Relaxed structures from a DFT study of interstitial H near the interface of pseudomorphic Si0.75Ge0.25 on Si(001)

They can include metastable forms and reference structures, such as a clean host or a free molecule. Learned potentials proposed many of the starting structures, and made any amorphous part.

A periodic cell (Ge30HSi210, net moment 1 μB), relaxed in r2SCAN:
241
Lattice="12.174 0 0 0 12.174 0 0 0 32.9198" pbc="T T T"
Si 7.911 0.604 0.694
Si 11.561 1.861 0.695
Si 3.036 3.039 0.714
Si 6.678 4.294 0.695
Ge 10.339 5.479 0.717
Si 1.828 6.689 0.713
Si 5.468 7.931 0.711
Ge 9.12 9.139 0.719
Ge 0.627 10.315 0.695
Si 4.267 11.571 0.719
Ge 0.011 0.031 2.09
Si 3.657 1.221 2.083
Ge 7.306 2.449 2.087
Si 10.965 3.638 2.109
Si 2.405 4.856 2.066
Si 6.104 6.114 2.061
Si 9.749 7.313 2.123
Si 1.229 8.486 2.111
Si 4.856 9.744 2.091
Si 8.471 10.983 2.092
Ge 4.247 5.501 3.443
Si 7.91 6.715 3.442
Si 1.861 0.615 3.47
Si 5.467 1.802 3.465
Si 9.16 3.034 3.48
Si 0.6 4.279 3.463
Si 11.579 7.899 3.479
Si 3.038 9.14 3.469
Si 6.669 10.357 3.465
Ge 10.306 11.573 3.499
Si 6.086 0.007 4.842
Si 3.611 7.323 4.844
Si 7.294 8.521 4.795
Si 10.972 9.714 4.832
Si 2.464 10.978 4.827
Si 9.719 1.247 4.896
Ge 1.208 2.439 4.871
Ge 4.867 3.63 4.88
Ge 8.531 4.882 4.857
Si 0.003 6.081 4.859
Si 7.886 0.643 6.226
Si 1.821 6.686 6.227
Ge 5.479 7.887 6.208
Ge 9.134 9.084 6.205
Ge 0.618 10.37 6.225
Si 4.26 11.617 6.203
Si 11.533 1.829 6.272
Si 3.029 3.052 6.285
Si 6.706 4.256 6.265
Si 10.381 5.468 6.254
Si 12.172 0.03 7.643
Si 3.655 1.227 7.621
Si 7.302 2.442 7.622
Si 10.957 3.653 7.64
Si 2.428 4.88 7.625
Si 6.079 6.056 7.627
Si 9.722 7.252 7.62
Si 1.208 8.501 7.585
Ge 4.881 9.788 7.601
Ge 8.537 10.978 7.616
Si 1.832 0.631 8.99
Si 5.476 1.855 8.981
Si 9.125 3.032 8.998
Si 0.612 4.268 9.002
Si 4.261 5.447 8.989
Si 7.904 6.651 8.976
Ge 11.555 7.917 9.003
Ge 3.005 9.145 9
Si 6.709 10.356 9.002
Si 10.375 11.577 9.024
Ge 6.116 0.027 10.376
Si 9.731 1.214 10.368
Si 1.251 2.454 10.359
Si 4.866 3.646 10.382
Si 8.486 4.845 10.355
Si 0.025 6.077 10.384
Ge 3.658 7.27 10.407
Ge 7.313 8.504 10.376
Si 10.952 9.763 10.409
Si 2.378 10.987 10.373
Ge 11.589 1.797 11.744
Ge 10.32 5.508 11.734
Si 7.95 0.628 11.786
Si 3.044 3.054 11.757
Si 6.687 4.256 11.752
Si 1.809 6.673 11.791
Si 5.497 7.874 11.792
Si 9.137 9.16 11.777
Si 0.607 10.342 11.767
Ge 4.221 11.578 11.761
Si 3.611 1.24 13.145
Si 7.321 2.453 13.125
Si 2.447 4.864 13.147
Si 9.698 7.337 13.138
Si 1.239 8.524 13.123
Ge 10.956 3.658 13.174
Si 6.094 6.062 13.156
Ge 4.879 9.712 13.18
Si 8.528 10.97 13.151
Si 0.01 12.135 13.16
Si 1.828 0.572 14.515
Ge 5.475 1.829 14.521
Si 9.094 3.07 14.534
Si 0.647 4.256 14.519
Si 4.263 5.475 14.524
Si 7.906 6.701 14.522
Ge 11.555 7.943 14.507
Si 3.02 9.104 14.549
Si 6.73 10.357 14.547
Si 10.353 11.554 14.514
Ge 9.719 1.218 15.905
Ge 1.23 2.416 15.914
Si 4.872 3.678 15.918
Si 8.513 4.888 15.901
Ge 0.02 6.07 15.923
Si 3.658 7.292 15.903
Si 7.313 8.521 15.899
Si 10.946 9.769 15.918
Si 2.431 10.94 15.898
Si 6.083 12.152 15.917
Si 7.879 0.595 17.295
Si 11.559 1.822 17.308
Si 3.075 3.048 17.296
Si 6.699 4.274 17.271
Si 10.328 5.461 17.286
Si 1.863 6.698 17.302
Si 5.484 7.915 17.261
Si 9.13 9.128 17.271
Si 0.607 10.354 17.272
Si 4.252 11.552 17.267
Si 3.661 1.207 18.641
Si 7.301 2.442 18.635
Si 6.087 6.093 18.637
Si 9.742 7.301 18.633
Si 1.223 8.527 18.638
Si 4.868 9.733 18.633
Si 8.513 10.947 18.64
Si 10.948 3.648 18.652
Si 2.445 4.864 18.656
Si 0.002 12.168 18.651
Si 1.833 0.601 20.008
Si 5.484 1.828 19.999
Si 9.125 3.036 20.008
Si 0.608 4.255 20.003
Si 4.269 5.477 20.011
Si 7.916 6.696 19.996
Si 11.567 7.91 19.994
Si 3.045 9.132 20.002
Si 6.691 10.342 20
Si 10.339 11.56 19.997
Si 6.096 0.005 21.355
Si 9.742 1.211 21.367
Si 1.22 2.429 21.366
Si 4.871 3.647 21.369
Si 8.518 4.868 21.361
Si 12.169 6.081 21.356
Si 3.651 7.305 21.364
Si 7.307 8.518 21.358
Si 10.949 9.736 21.353
Si 2.443 10.948 21.376
Si 7.917 0.603 22.725
Si 11.571 1.816 22.729
Si 3.046 3.03 22.73
Si 6.698 4.252 22.727
Si 10.346 5.473 22.722
Si 1.823 6.673 22.716
Si 5.49 7.894 22.717
Si 9.13 9.127 22.723
Si 0.599 10.331 22.72
Si 4.283 11.559 22.723
Si 3.655 1.203 24.094
Si 7.308 2.428 24.087
Si 10.956 3.648 24.085
Si 2.432 4.858 24.085
Si 6.087 6.077 24.087
Si 9.728 7.298 24.083
Si 1.171 8.481 24.065
Si 4.933 9.734 24.065
Si 8.534 10.957 24.087
Si 0.011 12.163 24.093
H 2.594 10.512 24.4
Si 5.477 1.832 25.447
Si 9.13 3.042 25.449
Si 0.602 4.269 25.448
Si 4.252 5.49 25.441
Si 7.907 6.693 25.449
Si 3.004 9.252 25.361
Si 1.826 0.616 25.468
Si 11.543 7.904 25.456
Si 6.719 10.351 25.458
Si 10.354 11.571 25.451
Si 6.084 0.005 26.811
Si 9.739 1.221 26.815
Si 1.211 2.451 26.811
Si 4.864 3.662 26.807
Si 8.518 4.867 26.81
Si 12.164 6.088 26.815
Si 3.643 7.326 26.79
Si 7.312 8.521 26.813
Si 10.955 9.744 26.812
Si 2.424 10.991 26.866
Si 7.908 0.613 28.172
Si 11.564 1.836 28.176
Si 3.041 3.056 28.169
Si 6.688 4.264 28.17
Si 10.34 5.475 28.175
Si 1.823 6.716 28.159
Si 5.47 7.925 28.154
Si 9.132 9.135 28.177
Si 0.596 10.352 28.192
Si 4.269 11.579 28.194
Si 12.17 0.012 29.539
Si 3.651 1.237 29.542
Si 7.296 2.438 29.535
Si 10.952 3.657 29.544
Si 2.437 4.887 29.524
Si 6.071 6.094 29.522
Si 9.733 7.304 29.531
Si 1.216 8.527 29.54
Si 4.874 9.74 29.532
Si 8.519 10.964 29.536
Si 1.826 0.617 30.898
Si 5.474 1.838 30.909
Si 9.12 3.045 30.897
Si 0.615 4.274 30.89
Si 4.253 5.49 30.898
Si 7.896 6.704 30.883
Si 11.56 7.909 30.887
Si 3.051 9.131 30.894
Si 6.692 10.354 30.895
Si 10.345 11.58 30.894
Si 8.49 4.873 32.24
Si 7.275 8.52 32.248
Si 10.95 9.741 32.226
Si 2.47 10.967 32.245
Si 6.084 0.003 32.262
Si 9.736 1.225 32.267
Si 1.218 2.446 32.256
Si 4.855 3.664 32.268
Si 0.016 6.1 32.252
Si 3.648 7.311 32.271

A periodic cell (Ge30HSi210, net moment 1 μB), relaxed in r2SCAN:
241
Lattice="12.174 0 0 0 12.174 0 0 0 32.9198" pbc="T T T"
Si 7.916 0.587 0.702
Si 11.567 1.842 0.703
Si 3.043 3.022 0.72
Si 6.686 4.277 0.701
Ge 10.352 5.464 0.728
Si 1.834 6.676 0.717
Si 5.474 7.917 0.715
Ge 9.125 9.126 0.723
Ge 0.632 10.3 0.699
Si 4.273 11.556 0.723
Ge 0.017 0.016 2.097
Si 3.663 1.207 2.089
Ge 7.314 2.435 2.093
Si 10.975 3.623 2.116
Si 2.411 4.842 2.069
Si 6.109 6.1 2.063
Si 9.754 7.301 2.127
Si 1.234 8.472 2.114
Si 4.86 9.731 2.095
Si 8.475 10.968 2.099
Ge 4.252 5.492 3.445
Si 7.914 6.705 3.444
Si 1.866 0.604 3.475
Si 5.472 1.792 3.469
Si 9.166 3.024 3.484
Si 0.608 4.269 3.468
Si 11.583 7.89 3.482
Si 3.042 9.13 3.472
Si 6.672 10.346 3.469
Ge 10.309 11.562 3.504
Si 3.614 7.314 4.846
Si 7.297 8.511 4.798
Si 10.975 9.705 4.835
Si 2.468 10.969 4.831
Si 6.09 12.172 4.846
Si 9.723 1.239 4.899
Ge 1.213 2.43 4.875
Ge 4.871 3.622 4.881
Ge 8.534 4.874 4.858
Si 0.007 6.073 4.861
Si 7.889 0.639 6.227
Si 1.823 6.682 6.228
Ge 5.48 7.883 6.209
Ge 9.136 9.08 6.207
Ge 0.62 10.366 6.227
Si 4.262 11.613 6.205
Si 11.536 1.824 6.274
Si 3.032 3.048 6.287
Si 6.708 4.252 6.266
Si 10.383 5.464 6.254
Si 0 0.027 7.645
Si 3.657 1.224 7.622
Si 7.304 2.439 7.622
Si 10.958 3.651 7.64
Si 2.429 4.877 7.625
Si 6.08 6.053 7.627
Si 9.723 7.249 7.62
Si 1.209 8.499 7.585
Ge 4.882 9.785 7.602
Ge 8.539 10.976 7.616
Si 1.833 0.632 8.991
Si 5.476 1.856 8.981
Si 9.125 3.034 8.997
Si 0.611 4.27 9.001
Si 4.26 5.448 8.988
Si 7.904 6.652 8.975
Ge 11.555 7.919 9.002
Ge 3.005 9.147 9
Si 6.71 10.358 9.001
Si 10.375 11.578 9.024
Ge 6.116 0.03 10.375
Si 9.73 1.216 10.367
Si 1.249 2.457 10.357
Si 4.864 3.649 10.379
Si 8.485 4.848 10.353
Si 0.024 6.08 10.383
Ge 3.658 7.273 10.405
Ge 7.314 8.509 10.373
Si 10.952 9.765 10.409
Si 2.377 10.989 10.373
Ge 11.587 1.804 11.743
Si 6.685 4.264 11.748
Ge 10.318 5.515 11.732
Si 7.948 0.634 11.784
Si 3.04 3.063 11.753
Si 1.806 6.681 11.787
Si 5.497 7.883 11.787
Si 9.135 9.166 11.775
Si 0.605 10.349 11.766
Ge 4.219 11.586 11.759
Si 3.605 1.25 13.138
Si 7.317 2.462 13.12
Si 2.444 4.874 13.143
Si 6.094 6.073 13.148
Si 9.695 7.343 13.137
Si 1.236 8.532 13.121
Si 8.526 10.977 13.148
Ge 10.952 3.667 13.171
Ge 4.877 9.719 13.175
Si 0.006 12.142 13.159
Si 1.824 0.585 14.511
Ge 5.466 1.844 14.512
Si 9.088 3.084 14.53
Si 0.643 4.27 14.514
Si 4.262 5.494 14.513
Si 7.902 6.711 14.521
Ge 11.55 7.954 14.505
Si 3.017 9.116 14.544
Si 6.726 10.367 14.542
Si 10.348 11.565 14.512
Ge 9.712 1.233 15.899
Ge 1.226 2.432 15.906
Si 4.872 3.702 15.903
Si 8.509 4.899 15.902
Ge 0.015 6.082 15.921
Si 3.655 7.306 15.898
Si 7.308 8.532 15.896
Si 10.94 9.78 15.916
Si 2.427 10.953 15.892
Si 6.071 12.166 15.903
Si 7.86 0.616 17.277
Si 11.552 1.843 17.298
Si 3.076 3.082 17.274
Si 6.692 4.288 17.27
Si 10.323 5.477 17.287
Si 1.86 6.713 17.297
Si 5.478 7.929 17.259
Si 9.122 9.141 17.269
Si 0.601 10.371 17.263
Si 4.247 11.567 17.261
Si 12.167 0.014 18.635
Si 3.668 1.246 18.607
Si 7.291 2.454 18.633
Si 6.084 6.109 18.636
Si 9.736 7.316 18.637
Si 1.217 8.544 18.63
Si 4.86 9.746 18.632
Si 8.483 10.97 18.616
Si 10.946 3.664 18.654
Si 2.443 4.884 18.652
Si 1.835 0.658 19.959
Si 5.476 1.834 20.001
Si 9.116 3.053 20.003
Si 0.608 4.28 20.004
Si 4.267 5.49 20.01
Si 7.91 6.71 20.001
Si 11.571 7.923 19.992
Si 3.036 9.138 20
Si 6.682 10.351 20.001
Si 10.308 11.594 19.96
Si 10.89 9.765 21.296
Si 2.471 11.02 21.299
Si 6.082 0.004 21.363
Si 9.727 1.227 21.36
Si 1.216 2.45 21.36
Si 4.871 3.656 21.368
Si 8.513 4.881 21.363
Si 12.168 6.103 21.367
Si 3.655 7.317 21.37
Si 7.301 8.529 21.368
Si 0.492 10.689 22.466
Si 7.908 0.612 22.725
Si 11.547 1.876 22.715
Si 3.054 3.015 22.724
Si 6.697 4.259 22.73
Si 10.338 5.497 22.723
Si 1.855 6.614 22.72
Si 5.484 7.904 22.733
Si 9.126 9.143 22.733
Si 4.263 11.557 22.733
H 0.913 9.435 23.407
Si 12.145 0.083 24.097
Si 3.661 1.2 24.091
Si 7.305 2.433 24.09
Si 10.945 3.682 24.091
Si 2.451 4.819 24.1
Si 6.092 6.078 24.096
Si 9.738 7.312 24.085
Si 4.874 9.726 24.086
Si 8.516 10.963 24.091
Si 1.333 8.184 24.348
Si 1.832 0.598 25.449
Si 5.483 1.814 25.452
Si 9.131 3.037 25.452
Si 0.609 4.247 25.456
Si 4.269 5.462 25.458
Si 7.921 6.686 25.455
Si 11.531 7.854 25.519
Si 3.11 9.103 25.519
Si 6.696 10.338 25.454
Si 10.346 11.557 25.451
Si 9.742 1.21 26.817
Si 1.218 2.421 26.816
Si 4.876 3.637 26.817
Si 8.523 4.856 26.819
Si 7.314 8.51 26.816
Si 10.966 9.736 26.818
Si 2.433 10.948 26.817
Si 6.088 12.163 26.814
Si 12.167 6.04 26.857
Si 3.688 7.27 26.853
Si 7.914 0.595 28.176
Si 11.569 1.813 28.181
Si 3.048 3.033 28.175
Si 6.699 4.244 28.182
Si 10.338 5.439 28.205
Si 1.834 6.681 28.186
Si 5.51 7.887 28.2
Si 9.138 9.12 28.177
Si 0.617 10.335 28.181
Si 4.263 11.555 28.178
Si 3.655 1.209 29.541
Si 7.305 2.416 29.543
Si 2.442 4.856 29.544
Si 9.74 7.287 29.537
Si 1.227 8.509 29.543
Si 4.879 9.723 29.532
Si 8.526 10.947 29.539
Si 0.008 12.162 29.539
Si 10.956 3.623 29.564
Si 6.1 6.062 29.555
Si 1.832 0.598 30.903
Si 5.478 1.815 30.909
Si 9.125 3.017 30.913
Si 0.62 4.249 30.905
Si 4.263 5.466 30.911
Si 7.918 6.681 30.905
Si 11.569 7.895 30.889
Si 3.06 9.114 30.898
Si 6.697 10.339 30.897
Si 10.355 11.559 30.896
Si 10.957 9.723 32.231
Si 2.477 10.95 32.249
Si 9.745 1.2 32.276
Si 1.224 2.424 32.267
Si 4.863 3.641 32.275
Si 8.506 4.851 32.255
Si 0.023 6.084 32.256
Si 3.655 7.293 32.275
Si 7.281 8.505 32.253
Si 6.091 12.16 32.268

A periodic cell (Ge30HSi210, net moment 1 μB), relaxed in r2SCAN:
241
Lattice="12.174 0 0 0 12.174 0 0 0 32.9198" pbc="T T T"
Si 7.925 0.604 0.699
Si 11.571 1.858 0.703
Si 3.046 3.037 0.721
Si 6.693 4.297 0.707
Ge 10.36 5.477 0.732
Si 1.839 6.688 0.719
Si 5.48 7.93 0.717
Ge 9.132 9.14 0.726
Ge 0.637 10.313 0.7
Si 4.278 11.57 0.725
Ge 0.019 0.029 2.096
Si 3.665 1.219 2.09
Ge 7.317 2.448 2.094
Si 10.978 3.634 2.119
Si 2.414 4.854 2.072
Si 6.115 6.116 2.07
Si 9.759 7.313 2.13
Si 1.237 8.484 2.116
Si 4.864 9.742 2.096
Si 8.481 10.983 2.098
Ge 4.256 5.5 3.447
Si 7.919 6.716 3.449
Si 1.869 0.613 3.475
Si 5.475 1.801 3.469
Si 9.169 3.034 3.486
Si 0.611 4.277 3.47
Si 11.588 7.899 3.485
Si 3.046 9.138 3.473
Si 6.677 10.357 3.469
Ge 10.314 11.572 3.505
Si 6.092 0.006 4.846
Si 3.616 7.321 4.848
Si 7.3 8.521 4.8
Si 10.978 9.713 4.837
Si 2.469 10.976 4.831
Si 9.724 1.246 4.901
Ge 1.214 2.436 4.876
Ge 4.873 3.628 4.883
Ge 8.536 4.881 4.861
Si 0.008 6.08 4.863
Si 7.891 0.642 6.228
Si 1.826 6.685 6.23
Ge 5.483 7.886 6.21
Ge 9.139 9.084 6.209
Ge 0.623 10.369 6.229
Si 4.264 11.616 6.206
Si 11.538 1.828 6.276
Si 3.034 3.05 6.288
Si 6.709 4.255 6.267
Si 10.385 5.467 6.257
Si 0 0.028 7.646
Si 3.657 1.225 7.623
Si 7.304 2.44 7.624
Si 10.958 3.652 7.642
Si 2.429 4.878 7.627
Si 6.08 6.054 7.628
Si 9.723 7.251 7.622
Si 1.209 8.5 7.587
Ge 4.882 9.786 7.603
Ge 8.539 10.977 7.618
Si 1.833 0.63 8.991
Si 5.476 1.854 8.982
Si 9.125 3.031 8.998
Si 0.612 4.267 9.002
Si 4.261 5.446 8.989
Si 7.904 6.649 8.976
Ge 11.555 7.916 9.004
Ge 3.006 9.144 9.001
Si 6.71 10.355 9.002
Si 10.375 11.575 9.025
Ge 6.113 0.025 10.375
Si 9.728 1.212 10.368
Si 1.248 2.453 10.358
Si 4.863 3.644 10.38
Si 8.483 4.844 10.354
Si 0.022 6.076 10.384
Ge 3.655 7.268 10.406
Ge 7.31 8.502 10.375
Si 10.949 9.761 10.41
Si 2.375 10.985 10.373
Ge 11.586 1.796 11.743
Si 6.683 4.255 11.749
Ge 10.317 5.507 11.733
Si 7.946 0.626 11.784
Si 3.039 3.055 11.755
Si 1.805 6.673 11.79
Si 5.493 7.872 11.79
Si 9.132 9.156 11.774
Si 0.603 10.341 11.766
Ge 4.217 11.578 11.759
Si 3.603 1.24 13.14
Si 7.314 2.451 13.121
Si 2.44 4.863 13.146
Si 9.691 7.334 13.136
Si 1.232 8.522 13.121
Si 8.52 10.966 13.145
Ge 10.949 3.657 13.172
Si 6.087 6.06 13.152
Ge 4.871 9.71 13.176
Si 0.003 12.133 13.157
Si 1.82 0.572 14.511
Ge 5.465 1.83 14.515
Si 9.085 3.069 14.529
Si 0.639 4.255 14.516
Si 4.256 5.475 14.521
Si 7.897 6.699 14.519
Ge 11.546 7.943 14.504
Si 3.012 9.104 14.546
Si 6.72 10.356 14.541
Si 10.343 11.549 14.506
Ge 9.704 1.212 15.894
Ge 1.22 2.415 15.91
Si 4.863 3.677 15.913
Si 8.501 4.884 15.898
Ge 0.008 6.069 15.92
Si 3.648 7.292 15.899
Si 7.301 8.52 15.893
Si 10.934 9.768 15.915
Si 2.42 10.94 15.894
Si 6.067 12.152 15.907
Si 7.859 0.597 17.283
Si 11.542 1.815 17.293
Si 3.067 3.049 17.291
Si 6.686 4.272 17.271
Si 10.313 5.461 17.281
Si 1.853 6.697 17.296
Si 5.473 7.915 17.257
Si 9.115 9.128 17.265
Si 0.595 10.354 17.266
Si 4.24 11.553 17.262
Si 3.65 1.208 18.635
Si 7.284 2.437 18.634
Si 10.927 3.636 18.632
Si 2.433 4.864 18.649
Si 6.076 6.095 18.633
Si 9.724 7.302 18.627
Si 1.208 8.526 18.629
Si 4.855 9.734 18.628
Si 8.485 10.95 18.624
Si 12.159 12.167 18.641
Si 1.818 0.607 19.997
Si 5.467 1.823 20.004
Si 9.11 3.035 20.001
Si 0.586 4.236 19.973
Si 4.258 5.48 20.007
Si 7.901 6.699 19.999
Si 11.553 7.907 19.982
Si 3.031 9.131 19.993
Si 6.673 10.342 20
Si 10.308 11.568 19.971
Si 12.14 6.056 21.322
Si 10.909 9.742 21.32
Si 9.726 1.211 21.359
Si 1.208 2.431 21.36
Si 4.861 3.651 21.365
Si 8.504 4.866 21.358
Si 3.641 7.312 21.36
Si 7.285 8.521 21.365
Si 2.434 10.954 21.359
Si 6.08 12.172 21.364
Si 7.909 0.605 22.727
Si 11.558 1.822 22.72
Si 3.033 3.046 22.724
Si 6.686 4.257 22.726
Si 10.332 5.469 22.717
Si 1.797 6.633 22.659
Si 5.464 7.907 22.731
Si 9.116 9.129 22.722
Si 0.548 10.387 22.655
Si 4.253 11.572 22.729
Si 0.873 8.412 23.826
Si 0.007 0.005 24.091
Si 3.659 1.228 24.089
Si 7.305 2.434 24.088
Si 10.948 3.648 24.081
Si 2.418 4.868 24.092
Si 6.066 6.079 24.089
Si 9.688 7.285 24.077
Si 4.952 9.771 24.082
Si 8.553 10.966 24.088
H 2.13 8.836 24.761
Si 1.838 0.617 25.446
Si 0.597 4.257 25.448
Si 4.25 5.476 25.447
Si 5.484 1.832 25.454
Si 9.129 3.042 25.451
Si 7.882 6.684 25.455
Si 11.481 7.886 25.458
Si 6.745 10.366 25.463
Si 10.367 11.575 25.454
Si 3.379 9.246 25.706
Si 6.099 0.011 26.819
Si 9.749 1.223 26.819
Si 1.224 2.44 26.815
Si 4.874 3.656 26.815
Si 8.521 4.867 26.814
Si 0.005 6.085 26.812
Si 7.318 8.522 26.817
Si 10.968 9.748 26.812
Si 3.708 7.27 26.876
Si 2.463 11.026 26.878
Si 7.922 0.616 28.18
Si 11.575 1.833 28.179
Si 3.052 3.051 28.177
Si 6.7 4.261 28.181
Si 10.351 5.477 28.174
Si 1.828 6.706 28.178
Si 5.523 7.905 28.212
Si 9.145 9.134 28.178
Si 0.62 10.348 28.179
Si 4.293 11.603 28.218
Si 0.014 0.005 29.536
Si 7.309 2.438 29.546
Si 10.966 3.658 29.545
Si 2.446 4.88 29.536
Si 9.748 7.303 29.535
Si 1.233 8.53 29.544
Si 4.886 9.743 29.543
Si 8.531 10.963 29.54
Si 3.672 1.25 29.57
Si 6.112 6.077 29.565
Si 1.838 0.616 30.906
Si 5.493 1.846 30.931
Si 9.136 3.046 30.904
Si 0.625 4.27 30.9
Si 4.268 5.486 30.911
Si 7.93 6.696 30.911
Si 11.574 7.911 30.889
Si 3.066 9.132 30.904
Si 6.705 10.355 30.905
Si 10.361 11.576 30.895
Si 10.962 9.739 32.231
Si 6.097 0.003 32.273
Si 9.752 1.222 32.268
Si 1.227 2.443 32.265
Si 4.87 3.667 32.285
Si 8.515 4.867 32.26
Si 0.03 6.1 32.257
Si 3.661 7.309 32.278
Si 7.289 8.519 32.257
Si 2.481 10.966 32.252
